Relaxed structures from a DFT study of the aqueous cleavage of the Si-Si bond of SiH2-SiH2 in the ring SiH2(SiH2)3 (a cluster model of amorphous silicon) by F⁻; 3 further explicit waters

They can include metastable forms and fragments. Learned potentials proposed many of the starting structures.

The reactants' complex (1 F, 14 H, 3 O and 4 Si atoms, charge -1, singlet), relaxed in B3LYP-D4 in a continuum of water:
22
pbc="F F F"
Si 1.138 1.832 -0.422
Si -0.986 1.516 -1.413
Si -0.318 -0.623 -2.167
Si 1.806 -0.309 -1.174
F -0.325 -0.349 0.809
O -1.127 -2.821 1.068
O -1.967 0.934 2.384
O 1.435 -0.637 2.74
H 1.187 2.109 1.036
H 1.907 2.927 -1.089
H -2.176 1.582 -0.524
H -1.242 2.464 -2.54
H -1.123 -1.786 -1.71
H -0.249 -0.709 -3.657
H 2.896 -0.235 -2.195
H 2.245 -1.299 -0.158
H -1.411 -3.113 0.19
H -0.829 -1.882 0.934
H -1.355 0.462 1.757
H -2.525 1.48 1.812
H 0.796 -0.523 1.988
H 2.224 -1.02 2.33

The products' complex (1 F, 14 H, 3 O and 4 Si atoms, charge -1, singlet), relaxed in B3LYP-D4 in a continuum of water:
22
pbc="F F F"
Si -0.42 1.376 -1.184
Si -2.408 0.204 -0.756
Si -3.111 0.565 1.455
Si 1.134 0.823 0.503
F 0.223 1.918 1.593
O 2.031 -0.388 -0.561
O 3.937 -1.804 0.73
O 0.641 -2.613 -1.235
H 0.023 1.043 -2.573
H -0.783 2.824 -1.187
H -3.518 0.583 -1.678
H -2.187 -1.262 -0.929
H -3.178 2.019 1.757
H -4.465 -0.01 1.69
H 0.856 -0.305 1.433
H 2.36 1.652 0.701
H -2.173 -0.073 2.415
H 2.423 0 -1.359
H 3.253 -1.259 0.256
H 4.526 -1.154 1.14
H -0.294 -2.36 -1.211
H 1.132 -1.781 -1

An intermediate (1 F, 14 H, 3 O and 4 Si atoms, charge -1, singlet), relaxed in B3LYP-D4 in a continuum of water:
22
pbc="F F F"
Si 0.214 -0.136 -1.332
Si 1.303 -2.094 -2.034
Si -0.692 -3.165 -1.37
Si -1.056 -1.314 0.287
F -1.153 0.177 1.468
O 1.159 1.204 2.355
O -1.766 2.668 0.491
O 0.829 3.632 1.099
H -0.714 0.266 -2.434
H 0.971 1.09 -0.944
H 1.827 -2.142 -3.429
H 2.442 -2.403 -1.119
H -1.566 -3.194 -2.592
H -0.512 -4.611 -1.009
H -2.542 -1.366 0.364
H -0.285 -2.038 1.338
H 0.327 0.771 2.05
H 1.872 0.677 1.963
H -0.904 3.106 0.661
H -1.625 1.757 0.824
H 0.838 4.321 1.779
H 1.032 2.793 1.583

An intermediate (1 F, 14 H, 3 O and 4 Si atoms, charge -1, singlet), relaxed in B3LYP-D4 in a continuum of water:
22
pbc="F F F"
Si 1.737 -0.77 0.394
Si 1.427 1.464 1.078
Si -0.479 2.365 0.006
Si 1.542 -1.012 -1.934
F 3.137 -1.237 -2.416
O -2.148 -2.132 0.459
O -2.88 0.353 1.345
O -0.853 -0.658 -1.483
H 3.075 -1.305 0.794
H 0.727 -1.653 1.045
H 2.766 2.119 0.901
H 1.25 1.391 2.565
H 0.201 2.688 -1.318
H -0.458 3.763 0.603
H 1.207 0.196 -2.718
H 0.926 -2.253 -2.457
H -2.425 -1.282 0.884
H -1.451 -2.482 1.036
H -2.743 0.543 2.286
H -2.238 0.953 0.874
H -1.276 -1.278 -0.839
H -1.044 0.228 -1.105

An intermediate (1 F, 14 H, 3 O and 4 Si atoms, charge -1, singlet), relaxed in B3LYP-D4 in a continuum of water:
22
pbc="F F F"
Si -0.802 0.511 1.729
Si -2.16 0.041 -0.145
Si -1.24 1.086 -2.055
Si 0.616 -1.263 2.319
F -0.145 -1.822 3.724
O 0.786 -1.618 -2.025
O 1.801 -0.717 0.374
O 1.929 1.718 -0.947
H 0.029 1.724 1.471
H -1.632 0.838 2.929
H -3.564 0.361 0.282
H -2.161 -1.453 -0.269
H -1.562 2.514 -1.64
H -2.379 0.883 -3.042
H 1.946 -0.948 2.888
H 0.553 -2.513 1.531
H 1.689 2.504 -0.432
H 1.496 -1.661 -2.686
H 1.909 0.218 0.082
H 1.443 -1.158 -0.434
H 0.34 -0.749 -2.195
H 1.111 1.504 -1.461

A reactant or product on its own (8 H and 4 Si atoms, singlet), relaxed in B3LYP-D4 in a continuum of water:
12
pbc="F F F"
Si 0.739 1.471 -0.174
Si 0.444 -0.444 -1.532
Si -1.126 -1.212 0.062
Si -0.057 0.184 1.644
H -0.252 2.521 -0.538
H 2.087 2.092 -0.084
H 0.014 -0.269 -2.944
H 1.668 -1.291 -1.502
H -1.225 -2.67 0.334
H -2.483 -0.688 -0.255
H 1.068 -0.54 2.298
H -0.877 0.846 2.693

A reactant or product on its own (1 F, 9 H and 4 Si atoms, singlet), relaxed in B3LYP-D4 in a continuum of water:
14
pbc="F F F"
F -3.041 -0.394 2.258
Si -1.958 -0.651 1.053
Si -0.726 1.304 0.651
Si 0.721 0.918 -1.16
Si 2.029 -0.985 -0.739
H -1.097 -1.771 1.505
H -2.749 -1.075 -0.128
H -1.663 2.425 0.366
H 0.061 1.634 1.87
H -0.09 0.705 -2.39
H 1.589 2.108 -1.371
H 2.97 -1.254 -1.858
H 2.812 -0.8 0.511
H 1.14 -2.165 -0.569
